Relaxed point defects in Fe2Zr (Fd-3m)

Each is one defect in a periodic cell, named by the atoms that it adds and removes. Nearby atoms may have rearranged, and its site needn't be the most stable one. Unless it was free, the lattice is the bulk crystal's, which may come from another functional.

One Zr vacancy (Fe32Zr15, net moment 55.5 μB), relaxed in r2SCAN:
47
Lattice="7.1009 0 -7.1009 -7.1009 -7.1009 0 0 7.1009 -7.1009" pbc="T T T"
Zr -0.888 -0.888 -11.506
Fe 1.775 -1.773 -10.651
Fe -1.773 1.775 -10.651
Fe 7.099 3.551 -10.651
Fe 3.551 7.099 -10.651
Zr 1.042 1.042 -9.918
Zr 4.284 4.284 -9.918
Fe 1.775 -3.55 -8.874
Fe -0.006 -1.769 -8.87
Fe -1.769 -0.006 -8.87
Fe -3.55 1.775 -8.874
Fe 3.566 1.759 -8.86
Fe 1.759 3.566 -8.86
Zr -0.888 -4.405 -7.988
Zr -4.405 -0.888 -7.988
Zr 2.63 -0.888 -7.988
Zr -0.888 2.63 -7.988
Fe -1.769 -1.769 -7.107
Fe -0.006 -0.006 -7.107
Fe 1.775 1.775 -7.103
Fe 3.551 3.551 -7.103
Zr 4.436 0.89 -6.211
Zr 0.89 4.436 -6.211
Zr 1.042 -2.817 -6.059
Zr -2.817 1.042 -6.059
Fe -0.016 -5.341 -5.341
Fe -1.773 -3.55 -5.326
Fe -3.55 -1.773 -5.326
Fe 3.566 -1.759 -5.341
Fe -5.341 -0.016 -5.341
Fe 1.775 -0.002 -5.326
Fe -0.002 1.775 -5.326
Fe -1.759 3.566 -5.341
Zr -0.888 -0.888 -4.471
Zr -4.438 -4.438 -4.438
Fe -0.016 -3.535 -3.535
Fe 1.759 -1.759 -3.535
Fe -3.535 -0.016 -3.535
Fe -1.759 1.759 -3.535
Zr -2.665 -2.665 -2.665
Zr 0.89 0.89 -2.665
Fe -0.003 -1.773 -1.773
Fe -1.773 -0.003 -1.773
Fe -5.341 -5.341 -0.016
Fe -3.535 -3.535 -0.016
Fe -1.773 -1.773 -0.003
Fe -0.003 -0.003 -0.003

One Fe vacancy (Fe31Zr16, net moment 53.4 μB), relaxed in r2SCAN:
47
Lattice="7.1009 0 -7.1009 -7.1009 -7.1009 0 0 7.1009 -7.1009" pbc="T T T"
Zr 2.646 2.646 -11.555
Zr -0.906 -0.906 -11.521
Fe 1.778 -1.77 -10.65
Fe -1.77 1.778 -10.65
Zr 0.879 0.879 -9.766
Zr 4.423 4.423 -9.779
Fe 1.778 -3.549 -8.871
Fe -0.001 -1.779 -8.88
Fe -1.779 -0.001 -8.88
Fe -3.549 1.778 -8.871
Fe 3.549 1.77 -8.879
Fe 1.77 3.549 -8.879
Zr -0.906 -4.42 -8.007
Zr -4.42 -0.906 -8.007
Zr 2.665 -0.879 -7.98
Zr -0.879 2.665 -7.98
Fe -1.779 -1.779 -7.102
Fe 0 0 -7.101
Fe 1.779 1.779 -7.1
Fe 3.55 3.55 -7.101
Zr 0.879 -2.665 -6.222
Zr -2.665 0.879 -6.222
Zr 4.42 0.906 -6.195
Zr 0.906 4.42 -6.195
Fe 0 -5.342 -5.342
Fe -1.77 -3.549 -5.323
Fe -3.549 -1.77 -5.323
Fe 3.549 -1.778 -5.331
Fe -5.342 0 -5.342
Fe 1.779 0.001 -5.322
Fe 0.001 1.779 -5.322
Fe -1.778 3.549 -5.331
Zr -4.423 -4.423 -4.423
Zr -0.879 -0.879 -4.435
Fe 0 -3.55 -3.55
Fe 1.77 -1.778 -3.551
Fe -3.55 0 -3.55
Fe 3.55 0 -3.55
Fe -1.778 1.77 -3.551
Fe 0 3.55 -3.55
Zr 0.906 0.906 -2.68
Zr -2.646 -2.646 -2.646
Fe 0 -1.759 -1.759
Fe -1.759 0 -1.759
Fe -5.342 -5.342 0
Fe -3.55 -3.55 0
Fe -1.759 -1.759 0
